Relaxed structures from a DFT study of Mn on Mo's site beside a vacancy of Se in free-standing monolayer 2H-MoSe2

They can include metastable forms and reference structures, such as a clean host or a free molecule. Learned potentials proposed many of the starting structures, and made any amorphous part.

A slab (MnMo35Se71, charge -1, net moment 4 μB), relaxed in r2SCAN+rVV10:
107
Lattice="19.822 0 0 -9.911 17.1663 0 0 0 19" pbc="T T F"
Se 3.343 1.914 7.818
Se 16.434 1.928 7.793
Se -1.666 4.837 7.795
Se -8.18 16.14 7.777
Se 8.215 16.171 7.795
Se 6.62 1.913 7.881
Se 9.904 1.91 7.897
Se 13.181 1.911 7.88
Se 1.663 4.771 7.853
Se 4.956 4.778 7.903
Se 8.255 4.774 7.906
Se 11.552 4.774 7.9
Se 14.853 4.789 7.889
Se 0.005 7.63 7.896
Se 3.304 7.627 7.901
Se 6.604 7.631 7.909
Se 9.906 7.632 7.909
Se 13.209 7.636 7.897
Se -3.31 7.66 7.875
Se -4.946 10.487 7.891
Se -1.643 10.493 7.889
Se 1.652 10.485 7.897
Se 4.948 10.479 7.904
Se 8.254 10.485 7.898
Se 11.566 10.485 7.892
Se -6.563 13.311 7.852
Se -3.282 13.341 7.881
Se 0.004 13.345 7.892
Se 3.291 13.34 7.888
Se 6.578 13.323 7.858
Se 9.912 13.342 7.872
Se -4.913 16.196 7.851
Se -1.639 16.208 7.883
Se 1.64 16.208 7.884
Se 4.923 16.202 7.854
Se -0.045 1.753 8.203
Mn 9.95 16.77 9.34
Mo 18.007 2.965 9.44
Mo 3.349 0.021 9.473
Mo 16.47 0.05 9.475
Mo 4.958 2.85 9.534
Mo 1.721 2.878 9.465
Mo 14.847 2.854 9.521
Mo -0.011 5.695 9.524
Mo 13.205 5.731 9.55
Mo -3.292 5.759 9.521
Mo -1.657 8.589 9.543
Mo -6.596 11.442 9.544
Mo -3.294 11.443 9.547
Mo 9.913 11.446 9.539
Mo -8.194 14.284 9.493
Mo -4.943 14.292 9.525
Mo -1.646 14.304 9.545
Mo 1.649 14.305 9.546
Mo 4.953 14.298 9.527
Mo 8.212 14.298 9.497
Mo -3.293 17.163 9.531
Mo -0.002 17.162 9.548
Mo 3.291 17.162 9.532
Mo 8.254 2.861 9.555
Mo 11.552 2.863 9.553
Mo 3.284 5.72 9.554
Mo 6.605 5.725 9.563
Mo 9.907 5.723 9.563
Mo -4.954 8.589 9.55
Mo 1.655 8.582 9.556
Mo 4.95 8.577 9.565
Mo 8.254 8.588 9.564
Mo 11.563 8.59 9.558
Mo 0.003 11.442 9.552
Mo 3.297 11.441 9.555
Mo 6.601 11.448 9.55
Se 9.915 13.395 11.147
Se -8.287 16.264 11.078
Se 8.322 16.305 11.065
Se 3.264 1.9 11.171
Se 6.598 1.898 11.199
Se 9.906 1.903 11.209
Se 13.216 1.904 11.195
Se 16.538 1.895 11.177
Se -1.661 4.747 11.184
Se 1.613 4.71 11.188
Se 4.94 4.754 11.199
Se 8.254 4.765 11.218
Se 11.565 4.768 11.213
Se 14.879 4.769 11.176
Se -3.301 7.633 11.204
Se -0.007 7.604 11.187
Se 3.292 7.617 11.219
Se 6.604 7.63 11.223
Se 9.911 7.635 11.217
Se 13.217 7.633 11.211
Se -4.949 10.494 11.206
Se -1.648 10.487 11.208
Se 1.649 10.487 11.215
Se 4.953 10.494 11.213
Se 8.262 10.508 11.208
Se 11.563 10.505 11.205
Se -6.594 13.358 11.194
Se -3.3 13.354 11.198
Se 0.002 13.352 11.205
Se 3.308 13.359 11.199
Se 6.608 13.373 11.196
Se -4.964 16.215 11.167
Se -1.655 16.211 11.201
Se 1.656 16.213 11.202
Se 4.973 16.224 11.166

A slab (MnMo35Se71, charge -1, net moment 6 μB), relaxed in r2SCAN+rVV10:
107
Lattice="19.822 0 0 -9.911 17.1663 0 0 0 19" pbc="T T F"
Se 3.358 1.908 7.822
Se 16.456 1.901 7.828
Se 1.662 4.849 7.811
Se -1.657 4.858 7.797
Se -8.182 16.136 7.773
Se 8.206 16.159 7.819
Se 6.624 1.909 7.895
Se 9.906 1.907 7.91
Se 13.189 1.91 7.895
Se 4.955 4.78 7.906
Se 8.257 4.766 7.914
Se 11.556 4.766 7.914
Se 14.86 4.783 7.899
Se 6.605 7.627 7.911
Se 9.907 7.62 7.915
Se 13.212 7.627 7.909
Se -3.31 7.661 7.89
Se 0.003 7.655 7.902
Se 3.311 7.665 7.889
Se -4.946 10.485 7.901
Se -1.646 10.502 7.899
Se 1.65 10.505 7.901
Se 4.948 10.488 7.904
Se 8.249 10.471 7.904
Se 11.568 10.469 7.902
Se -6.576 13.308 7.867
Se -3.286 13.343 7.895
Se 3.292 13.346 7.899
Se 6.582 13.315 7.87
Se 9.911 13.306 7.864
Se 0.002 13.354 7.902
Se -4.914 16.191 7.861
Se -1.64 16.21 7.899
Se 1.64 16.212 7.901
Se 4.912 16.19 7.861
Se 0.002 1.751 8.337
Mn 9.966 16.702 9.362
Mo 3.355 0.002 9.488
Mo 4.956 2.845 9.539
Mo 14.854 2.853 9.537
Mo 1.79 2.985 9.453
Mo 18.016 3.014 9.454
Mo -0.001 5.72 9.527
Mo -3.292 5.756 9.535
Mo 3.286 5.767 9.538
Mo 9.91 11.428 9.547
Mo 11.586 14.25 9.5
Mo -4.949 14.293 9.536
Mo 4.954 14.301 9.541
Mo 8.241 14.252 9.507
Mo -3.297 17.159 9.547
Mo 3.298 17.162 9.549
Mo 6.542 17.164 9.498
Mo 9.91 -0.002 9.565
Mo 8.258 2.856 9.568
Mo 11.556 2.856 9.568
Mo 6.605 5.722 9.565
Mo 9.907 5.716 9.573
Mo 13.213 5.722 9.563
Mo -4.955 8.588 9.562
Mo -1.657 8.601 9.554
Mo 1.661 8.603 9.556
Mo 4.952 8.591 9.565
Mo 8.255 8.577 9.568
Mo 11.563 8.575 9.567
Mo -6.596 11.434 9.553
Mo -3.297 11.444 9.559
Mo 3.301 11.447 9.562
Mo 6.596 11.439 9.557
Mo 0.001 11.452 9.562
Mo -1.646 14.306 9.558
Mo 1.65 14.307 9.56
Se -8.288 16.249 11.109
Se 8.313 16.28 11.083
Se 3.252 1.879 11.182
Se 6.591 1.899 11.211
Se 9.907 1.903 11.226
Se 13.223 1.905 11.212
Se 16.556 1.88 11.178
Se -1.641 4.77 11.208
Se 1.645 4.764 11.197
Se 4.929 4.762 11.191
Se 8.249 4.763 11.227
Se 11.566 4.764 11.225
Se 14.886 4.767 11.193
Se -3.3 7.637 11.213
Se 0.002 7.625 11.192
Se 3.298 7.641 11.22
Se 6.6 7.626 11.224
Se 9.909 7.626 11.226
Se 13.218 7.626 11.222
Se -4.951 10.493 11.218
Se -1.649 10.496 11.22
Se 1.65 10.499 11.221
Se 4.952 10.496 11.222
Se 8.257 10.491 11.214
Se 11.564 10.49 11.212
Se -6.608 13.353 11.197
Se -3.306 13.355 11.209
Se 0.001 13.357 11.22
Se 3.309 13.357 11.211
Se 6.613 13.359 11.204
Se 9.915 13.354 11.174
Se -4.967 16.209 11.185
Se -1.657 16.212 11.216
Se 1.656 16.214 11.217
Se 4.96 16.206 11.197

A slab (MnMo35Se71, charge -1, net moment 2 μB), relaxed in HSE06:
107
Lattice="19.6876 0 0 -9.8438 17.05 0 0 0 19" pbc="T T F"
Se 3.293 1.914 7.819
Se 16.392 1.914 7.819
Se -1.654 4.751 7.812
Se 1.653 4.752 7.812
Se -8.149 16.051 7.797
Se -4.89 16.093 7.849
Se 4.89 16.093 7.849
Se 8.151 16.053 7.798
Se 0 1.797 7.87
Se 6.568 1.902 7.881
Se 9.843 1.9 7.898
Se 13.118 1.901 7.88
Se 4.926 4.747 7.883
Se 8.203 4.74 7.904
Se 11.483 4.74 7.904
Se 14.76 4.747 7.882
Se -3.283 7.58 7.884
Se 0 7.596 7.866
Se 3.282 7.58 7.885
Se 6.562 7.579 7.902
Se 9.843 7.577 7.909
Se 13.124 7.579 7.901
Se -4.914 10.409 7.896
Se -1.64 10.423 7.886
Se 1.639 10.423 7.887
Se 4.914 10.41 7.897
Se 8.199 10.413 7.896
Se 11.488 10.413 7.896
Se -6.524 13.229 7.857
Se 6.524 13.23 7.857
Se -3.267 13.254 7.885
Se 0 13.261 7.889
Se 3.266 13.255 7.885
Se 9.844 13.257 7.874
Se -1.631 16.104 7.885
Se 1.631 16.104 7.885
Mo -1.602 2.874 9.408
Mo 1.598 2.876 9.407
Mn 9.847 16.829 9.356
Mo 3.321 0.028 9.466
Mo 6.565 -0.001 9.524
Mo 9.843 0.001 9.541
Mo 16.367 0.029 9.466
Mo 4.91 2.848 9.511
Mo 8.197 2.841 9.546
Mo 11.489 2.841 9.546
Mo 14.776 2.848 9.51
Mo -3.263 5.675 9.52
Mo -0.001 5.674 9.482
Mo 3.261 5.676 9.52
Mo 6.557 5.686 9.547
Mo 13.129 5.686 9.547
Mo -4.915 8.518 9.546
Mo -1.64 8.525 9.529
Mo 1.638 8.525 9.529
Mo 4.914 8.519 9.547
Mo -6.554 11.365 9.54
Mo -3.275 11.365 9.541
Mo -0.001 11.366 9.539
Mo 3.274 11.366 9.541
Mo 6.554 11.366 9.54
Mo 9.844 11.369 9.533
Mo -8.145 14.193 9.491
Mo -4.915 14.204 9.521
Mo -1.637 14.211 9.538
Mo 1.636 14.211 9.538
Mo 4.915 14.205 9.521
Mo 8.146 14.194 9.491
Mo 3.279 17.048 9.524
Mo 9.843 5.683 9.556
Mo 8.199 8.527 9.554
Mo 11.487 8.527 9.553
Se 3.181 1.916 11.111
Se 16.504 1.915 11.112
Se -1.583 4.674 11.144
Se 1.58 4.675 11.144
Se 9.844 13.307 11.137
Se -8.242 16.171 11.068
Se 8.245 16.173 11.066
Se 6.533 1.893 11.177
Se 9.843 1.894 11.193
Se 13.153 1.893 11.176
Se 4.896 4.726 11.175
Se 8.194 4.732 11.199
Se 11.493 4.732 11.199
Se 14.79 4.726 11.175
Se -0.001 7.55 11.158
Se -3.263 7.555 11.182
Se 3.261 7.556 11.183
Se 6.554 7.577 11.201
Se 9.843 7.58 11.203
Se 13.133 7.576 11.2
Se -4.914 10.417 11.192
Se -1.637 10.412 11.188
Se 1.636 10.412 11.188
Se 4.914 10.418 11.192
Se 8.204 10.433 11.192
Se 11.483 10.433 11.192
Se -6.552 13.273 11.182
Se -3.281 13.267 11.183
Se 0 13.262 11.189
Se 3.281 13.267 11.183
Se 6.552 13.274 11.182
Se -4.94 16.117 11.158
Se -1.648 16.107 11.185
Se 1.647 16.107 11.185
Se 4.94 16.117 11.158

A slab (MnMo35Se71, charge -1, net moment 4 μB), relaxed in HSE06:
107
Lattice="19.6876 0 0 -9.8438 17.05 0 0 0 19" pbc="T T F"
Se 3.328 1.892 7.817
Se 16.313 1.91 7.803
Se -1.655 4.82 7.796
Se 1.656 4.77 7.843
Se -8.102 16.011 7.787
Se 8.146 16.059 7.814
Se 6.58 1.896 7.886
Se 9.838 1.895 7.905
Se 13.089 1.895 7.89
Se 4.925 4.746 7.903
Se 8.202 4.74 7.91
Se 11.474 4.74 7.907
Se 14.752 4.755 7.898
Se -3.288 7.613 7.881
Se 0.005 7.587 7.902
Se 3.284 7.586 7.903
Se 6.561 7.58 7.912
Se 9.84 7.579 7.915
Se 13.12 7.584 7.905
Se -4.909 10.413 7.901
Se -1.631 10.423 7.898
Se 1.641 10.417 7.905
Se 4.915 10.41 7.912
Se 8.199 10.414 7.905
Se 11.489 10.413 7.9
Se -6.505 13.211 7.859
Se -3.254 13.247 7.891
Se 3.266 13.249 7.899
Se 6.524 13.228 7.865
Se 0.005 13.254 7.902
Se 9.844 13.256 7.891
Se -4.869 16.077 7.858
Se -1.623 16.096 7.892
Se 1.628 16.096 7.895
Se 4.882 16.089 7.866
Se -0.035 1.782 8.149
Mo 1.712 2.883 9.435
Mo 17.879 2.949 9.431
Mn 9.89 16.667 9.368
Mo 3.342 0.004 9.476
Mo 16.344 0.043 9.485
Mo 4.927 2.829 9.525
Mo 14.741 2.835 9.524
Mo -3.271 5.726 9.519
Mo -0.007 5.667 9.521
Mo 3.266 5.69 9.545
Mo -1.646 8.534 9.545
Mo -6.548 11.359 9.547
Mo 9.847 11.364 9.541
Mo -8.116 14.174 9.498
Mo -4.901 14.189 9.529
Mo -1.632 14.206 9.549
Mo 4.915 14.196 9.533
Mo 8.136 14.191 9.505
Mo -3.265 17.045 9.532
Mo 3.263 17.043 9.538
Mo 8.199 2.84 9.553
Mo 11.472 2.843 9.554
Mo 6.562 5.686 9.558
Mo 9.84 5.683 9.562
Mo 13.114 5.692 9.55
Mo -4.92 8.529 9.551
Mo 1.645 8.528 9.555
Mo 4.919 8.52 9.563
Mo 8.198 8.528 9.562
Mo 11.485 8.53 9.558
Mo -3.269 11.364 9.551
Mo 0.004 11.364 9.556
Mo 3.274 11.363 9.557
Mo 6.557 11.368 9.552
Mo 1.636 14.208 9.551
Mo -0.001 17.045 9.551
Se 9.848 13.302 11.138
Se -8.2 16.128 11.094
Se 8.247 16.177 11.08
Se 3.235 1.892 11.15
Se 6.551 1.886 11.189
Se 9.837 1.891 11.204
Se 13.123 1.891 11.191
Se 16.419 1.885 11.172
Se -1.652 4.721 11.172
Se 1.61 4.687 11.169
Se 4.906 4.721 11.183
Se 8.197 4.732 11.208
Se 11.486 4.736 11.207
Se 14.779 4.74 11.168
Se -3.278 7.582 11.198
Se -0.005 7.557 11.18
Se 3.273 7.567 11.209
Se 6.56 7.576 11.213
Se 9.843 7.581 11.209
Se 13.127 7.579 11.204
Se -4.913 10.418 11.201
Se -1.635 10.416 11.205
Se 1.639 10.415 11.21
Se 4.92 10.42 11.206
Se 8.208 10.433 11.202
Se 11.485 10.43 11.2
Se -6.534 13.255 11.196
Se -3.272 13.26 11.196
Se 0.002 13.26 11.203
Se 3.281 13.265 11.198
Se 6.552 13.272 11.199
Se -4.918 16.101 11.166
Se -1.641 16.101 11.198
Se 1.641 16.102 11.201
Se 4.929 16.109 11.17

A slab (MnMo35Se71, charge -1, net moment 6 μB), relaxed in HSE06:
107
Lattice="19.6876 0 0 -9.8438 17.05 0 0 0 19" pbc="T T F"
Se 3.307 1.885 7.843
Se 16.362 1.875 7.842
Se 1.664 4.805 7.839
Se -1.654 4.88 7.771
Se -8.101 16.005 7.781
Se 6.572 1.892 7.902
Se 9.838 1.891 7.92
Se 13.101 1.888 7.9
Se 4.924 4.742 7.915
Se 8.201 4.733 7.925
Se 11.478 4.732 7.921
Se 14.758 4.749 7.899
Se -3.292 7.625 7.897
Se 0.009 7.621 7.907
Se 3.29 7.6 7.914
Se 6.56 7.574 7.928
Se 9.84 7.568 7.929
Se 13.122 7.578 7.918
Se -4.912 10.417 7.915
Se -1.633 10.435 7.914
Se 1.642 10.431 7.921
Se 4.916 10.411 7.926
Se 8.195 10.398 7.925
Se 11.492 10.397 7.92
Se -6.527 13.214 7.888
Se -3.262 13.249 7.912
Se 3.269 13.246 7.92
Se 6.542 13.225 7.895
Se 9.848 13.209 7.89
Se 0.003 13.259 7.92
Se -4.873 16.072 7.874
Se -1.628 16.095 7.913
Se 1.626 16.094 7.916
Se 4.863 16.062 7.866
Se 8.153 16.055 7.851
Se -0.029 1.85 8.106
Mo 1.69 2.934 9.434
Mo -1.747 3.053 9.408
Mn 9.941 16.666 9.396
Mo 4.917 2.827 9.538
Mo 14.756 2.835 9.526
Mo -3.271 5.727 9.526
Mo -0.006 5.7 9.52
Mo 8.196 14.138 9.528
Mo 11.512 14.132 9.521
Mo -4.907 14.194 9.549
Mo -6.509 17.026 9.492
Mo 6.475 17.005 9.503
Mo 8.198 2.835 9.568
Mo 11.481 2.834 9.566
Mo 3.267 5.705 9.553
Mo 6.559 5.679 9.572
Mo 9.841 5.674 9.576
Mo 13.126 5.682 9.56
Mo -4.923 8.532 9.566
Mo -1.644 8.545 9.557
Mo 1.649 8.541 9.567
Mo 4.92 8.523 9.579
Mo 8.199 8.512 9.579
Mo 11.487 8.512 9.574
Mo 9.846 11.343 9.562
Mo -6.546 11.351 9.566
Mo -3.273 11.365 9.57
Mo 0.002 11.371 9.574
Mo 3.278 11.362 9.577
Mo 6.551 11.357 9.571
Mo -1.635 14.205 9.569
Mo 1.637 14.205 9.572
Mo 4.912 14.2 9.555
Mo -3.272 17.043 9.552
Mo -0.003 17.046 9.57
Mo 3.273 17.04 9.555
Se 3.202 1.895 11.144
Se 16.484 1.885 11.12
Se -8.2 16.115 11.137
Se 8.25 16.165 11.091
Se 6.541 1.886 11.204
Se 9.841 1.891 11.219
Se 13.143 1.893 11.201
Se 1.61 4.718 11.178
Se 4.899 4.718 11.194
Se 8.196 4.726 11.222
Se 11.493 4.728 11.216
Se 14.79 4.729 11.178
Se -1.633 4.76 11.195
Se -3.279 7.586 11.206
Se 0 7.576 11.192
Se 3.274 7.575 11.223
Se 6.558 7.567 11.228
Se 9.845 7.568 11.226
Se 13.132 7.568 11.218
Se -4.914 10.417 11.222
Se -1.637 10.421 11.222
Se 1.639 10.421 11.227
Se 4.92 10.417 11.229
Se 8.202 10.413 11.219
Se 11.49 10.41 11.217
Se -6.553 13.252 11.206
Se -3.279 13.261 11.215
Se 0 13.263 11.225
Se 3.283 13.26 11.219
Se 6.567 13.264 11.211
Se 9.853 13.251 11.187
Se -4.925 16.1 11.19
Se -1.645 16.103 11.216
Se 1.641 16.104 11.216
Se 4.913 16.09 11.212

A slab (MnMo35Se71, charge -1, net moment 2 μB), relaxed in HSE06:
107
Lattice="19.6876 0 0 -9.8438 17.05 0 0 0 19" pbc="T T F"
Se 3.295 1.912 7.819
Se 16.391 1.912 7.818
Se -1.654 4.748 7.813
Se 1.652 4.747 7.814
Se -8.15 16.049 7.797
Se 8.148 16.049 7.797
Se -4.891 16.091 7.849
Se 4.889 16.091 7.849
Se 0 1.79 7.875
Se 6.569 1.9 7.881
Se 9.843 1.898 7.898
Se 13.117 1.9 7.88
Se 4.926 4.745 7.883
Se 8.203 4.739 7.904
Se 11.482 4.739 7.904
Se 14.759 4.745 7.883
Se -3.284 7.577 7.885
Se -0.001 7.592 7.868
Se 3.282 7.577 7.885
Se 6.562 7.578 7.902
Se 9.843 7.576 7.909
Se 13.124 7.578 7.902
Se -4.915 10.407 7.897
Se -1.64 10.42 7.887
Se 1.638 10.419 7.887
Se 4.913 10.407 7.897
Se 8.199 10.412 7.896
Se 11.487 10.412 7.896
Se -6.524 13.228 7.856
Se 6.522 13.228 7.856
Se -3.267 13.252 7.885
Se -0.001 13.257 7.889
Se 3.265 13.252 7.885
Se 9.843 13.257 7.876
Se -1.632 16.101 7.884
Se 1.63 16.101 7.884
Mo -1.603 2.87 9.408
Mo 1.602 2.869 9.409
Mn 9.843 16.824 9.357
Mo 3.32 0.028 9.466
Mo 9.843 -0.001 9.541
Mo 16.366 0.028 9.466
Mo 4.91 2.846 9.511
Mo 8.198 2.84 9.546
Mo 11.488 2.84 9.545
Mo 14.775 2.846 9.511
Mo -3.264 5.673 9.521
Mo -0.001 5.669 9.484
Mo 3.261 5.672 9.521
Mo 6.557 5.685 9.547
Mo 13.129 5.685 9.547
Mo -4.916 8.516 9.547
Mo -1.64 8.522 9.53
Mo 1.638 8.522 9.53
Mo 4.914 8.516 9.547
Mo -6.555 11.364 9.54
Mo -3.275 11.363 9.541
Mo -0.001 11.363 9.539
Mo 3.273 11.363 9.541
Mo 6.553 11.364 9.54
Mo 9.843 11.368 9.534
Mo -8.145 14.192 9.491
Mo -4.915 14.202 9.521
Mo -1.637 14.208 9.537
Mo 1.636 14.208 9.537
Mo 4.913 14.202 9.521
Mo 8.143 14.193 9.491
Mo -3.279 17.046 9.523
Mo 3.277 17.046 9.523
Mo 9.843 5.682 9.556
Mo 8.199 8.526 9.554
Mo 11.487 8.526 9.554
Se 3.184 1.913 11.113
Se 16.502 1.913 11.112
Se -1.583 4.67 11.145
Se 1.581 4.67 11.145
Se 9.843 13.307 11.136
Se -8.243 16.171 11.068
Se 8.241 16.17 11.068
Se 6.534 1.891 11.176
Se 9.843 1.892 11.193
Se 13.152 1.891 11.176
Se 4.897 4.724 11.176
Se 8.194 4.731 11.199
Se 11.492 4.731 11.199
Se 14.789 4.723 11.175
Se -0.001 7.546 11.159
Se -3.264 7.553 11.184
Se 3.262 7.553 11.184
Se 6.554 7.575 11.201
Se 9.843 7.579 11.203
Se 13.132 7.575 11.201
Se -4.915 10.415 11.192
Se -1.638 10.409 11.188
Se 1.636 10.409 11.188
Se 4.913 10.415 11.192
Se 8.203 10.432 11.193
Se 11.482 10.432 11.193
Se -6.552 13.272 11.183
Se -3.282 13.265 11.183
Se -0.001 13.26 11.188
Se 3.28 13.265 11.183
Se 6.55 13.273 11.183
Se -4.941 16.116 11.157
Se -1.648 16.105 11.185
Se 1.646 16.105 11.185
Se 4.939 16.116 11.157

A slab (MnMo35Se71, charge -2, net moment 3 μB), relaxed in r2SCAN+rVV10:
107
Lattice="19.822 0 0 -9.911 17.1663 0 0 0 19" pbc="T T F"
Se -0.001 1.855 7.819
Se 3.301 1.921 7.802
Se 16.52 1.92 7.803
Se -1.664 4.802 7.788
Se 1.663 4.801 7.789
Se -8.27 16.17 7.811
Se -4.95 16.203 7.843
Se 4.948 16.202 7.844
Se 8.266 16.168 7.81
Se 6.604 1.911 7.873
Se 9.91 1.91 7.892
Se 13.217 1.911 7.873
Se 4.954 4.776 7.871
Se 8.257 4.768 7.898
Se 11.564 4.767 7.899
Se 14.867 4.775 7.871
Se -3.306 7.64 7.872
Se 3.304 7.64 7.872
Se 6.604 7.628 7.896
Se 9.91 7.625 7.906
Se 13.217 7.628 7.896
Se -0.001 7.661 7.85
Se -4.951 10.486 7.889
Se -1.652 10.503 7.877
Se 1.651 10.503 7.877
Se 4.949 10.485 7.889
Se 8.252 10.478 7.897
Se 11.569 10.478 7.897
Se -6.59 13.329 7.853
Se -3.299 13.35 7.88
Se 3.297 13.349 7.88
Se 6.588 13.328 7.853
Se 9.91 13.317 7.865
Se -0.001 13.357 7.88
Se -1.65 16.215 7.879
Se 1.649 16.214 7.879
Mo -1.595 2.907 9.383
Mo 1.595 2.905 9.384
Mn 9.908 17.104 9.36
Mo 3.309 0.026 9.46
Mo 9.91 -0.001 9.54
Mo 16.511 0.023 9.461
Mo 4.927 2.863 9.505
Mo 8.249 2.855 9.545
Mo 11.572 2.855 9.545
Mo 14.894 2.863 9.505
Mo -3.282 5.722 9.511
Mo -0.001 5.725 9.469
Mo 3.281 5.722 9.511
Mo 6.595 5.718 9.545
Mo 13.226 5.718 9.546
Mo -4.945 8.58 9.546
Mo -1.649 8.59 9.524
Mo 1.648 8.59 9.524
Mo 4.943 8.579 9.546
Mo -6.593 11.447 9.543
Mo -3.299 11.446 9.54
Mo 3.297 11.445 9.54
Mo 6.591 11.447 9.543
Mo 9.91 11.434 9.543
Mo -0.001 11.45 9.536
Mo 8.243 14.249 9.5
Mo 11.577 14.25 9.5
Mo -4.961 14.305 9.521
Mo -1.651 14.309 9.536
Mo 1.65 14.308 9.536
Mo 4.959 14.305 9.521
Mo -3.316 17.163 9.521
Mo 3.314 17.163 9.522
Mo 9.91 5.716 9.558
Mo 8.252 8.577 9.556
Mo 11.569 8.577 9.556
Se -8.353 16.297 11.048
Se 8.35 16.294 11.049
Se 3.171 1.923 11.106
Se 16.651 1.923 11.105
Se -1.587 4.709 11.136
Se 1.586 4.708 11.136
Se 6.563 1.903 11.179
Se 9.91 1.903 11.199
Se 13.257 1.903 11.179
Se 4.917 4.753 11.176
Se 8.245 4.759 11.204
Se 11.576 4.759 11.205
Se 14.904 4.753 11.176
Se -3.28 7.61 11.186
Se -0.001 7.606 11.159
Se 3.279 7.61 11.186
Se 6.591 7.622 11.206
Se 9.91 7.626 11.212
Se 13.229 7.622 11.206
Se -4.946 10.49 11.201
Se -1.648 10.488 11.192
Se 1.646 10.488 11.192
Se 4.944 10.49 11.201
Se 8.251 10.495 11.202
Se 11.57 10.495 11.202
Se -6.61 13.369 11.193
Se -3.311 13.362 11.187
Se -0.001 13.357 11.194
Se 3.309 13.362 11.188
Se 6.608 13.368 11.193
Se 9.91 13.364 11.172
Se -5.001 16.232 11.158
Se -1.667 16.219 11.188
Se 1.665 16.219 11.188
Se 4.999 16.231 11.158

A slab (MnMo35Se71, charge -2, net moment 1 μB), relaxed in r2SCAN+rVV10:
107
Lattice="19.822 0 0 -9.911 17.1663 0 0 0 19" pbc="T T F"
Se 3.379 1.919 7.786
Se 16.442 1.919 7.79
Se -1.657 4.778 7.817
Se 1.655 4.778 7.815
Se -8.206 16.196 7.799
Se -4.907 16.197 7.841
Se 4.906 16.198 7.844
Se 8.204 16.197 7.802
Se 6.637 1.908 7.877
Se 9.911 1.908 7.896
Se 13.185 1.909 7.88
Se 4.966 4.779 7.884
Se 8.264 4.776 7.901
Se 11.558 4.776 7.902
Se 14.855 4.779 7.887
Se -3.305 7.634 7.883
Se -0.001 7.62 7.885
Se 3.304 7.635 7.881
Se 6.609 7.639 7.901
Se 9.911 7.641 7.909
Se 13.212 7.638 7.902
Se -4.949 10.486 7.897
Se -1.648 10.483 7.89
Se 1.647 10.483 7.89
Se 4.949 10.487 7.897
Se 8.257 10.502 7.896
Se 11.564 10.501 7.896
Se -6.575 13.336 7.857
Se -3.284 13.337 7.883
Se 0 13.339 7.89
Se 3.284 13.338 7.884
Se 6.574 13.338 7.858
Se 9.91 13.375 7.875
Se -1.635 16.202 7.881
Se 1.635 16.203 7.882
Se -0.002 1.769 8.014
Mn 9.911 16.897 9.346
Mo 1.762 2.852 9.422
Mo 18.059 2.853 9.425
Mo 3.379 0.048 9.468
Mo 16.442 0.048 9.471
Mo 4.969 2.85 9.517
Mo 14.852 2.85 9.521
Mo -3.286 5.722 9.523
Mo -0.001 5.686 9.51
Mo 3.285 5.722 9.519
Mo 6.61 5.729 9.55
Mo -1.653 8.577 9.543
Mo 1.652 8.577 9.542
Mo -3.294 11.439 9.549
Mo 0 11.435 9.549
Mo 3.293 11.439 9.549
Mo -6.599 11.456 9.545
Mo 6.599 11.456 9.546
Mo 9.911 11.469 9.539
Mo -8.204 14.325 9.495
Mo -4.94 14.3 9.523
Mo -1.645 14.299 9.544
Mo 1.644 14.299 9.545
Mo 4.939 14.3 9.525
Mo 8.204 14.325 9.496
Mo -3.286 17.156 9.527
Mo -0.001 17.158 9.547
Mo 3.285 17.156 9.53
Mo 8.264 2.862 9.551
Mo 11.557 2.862 9.552
Mo 9.91 5.729 9.561
Mo 13.211 5.729 9.552
Mo -4.949 8.582 9.554
Mo 4.948 8.582 9.552
Mo 8.256 8.599 9.559
Mo 11.565 8.599 9.559
Se 1.629 4.681 11.148
Se 9.911 13.428 11.147
Se -8.304 16.33 11.056
Se 8.306 16.33 11.058
Se 3.276 1.895 11.168
Se 6.601 1.899 11.19
Se 9.91 1.902 11.207
Se 13.219 1.899 11.193
Se 16.545 1.895 11.172
Se -1.629 4.682 11.151
Se 4.936 4.758 11.176
Se 8.253 4.769 11.211
Se 11.567 4.769 11.212
Se 14.884 4.759 11.179
Se -3.291 7.608 11.2
Se 0 7.587 11.178
Se 3.29 7.607 11.198
Se 6.602 7.634 11.21
Se 9.91 7.643 11.214
Se 13.219 7.634 11.212
Se -4.952 10.495 11.205
Se -1.649 10.477 11.206
Se 1.648 10.476 11.206
Se 4.951 10.494 11.204
Se 8.261 10.522 11.203
Se 11.56 10.522 11.203
Se -0.001 13.344 11.204
Se -6.603 13.383 11.189
Se -3.302 13.353 11.196
Se 3.301 13.352 11.197
Se 6.602 13.383 11.19
Se -4.959 16.219 11.167
Se -1.654 16.208 11.2
Se 1.652 16.207 11.201
Se 4.958 16.219 11.17
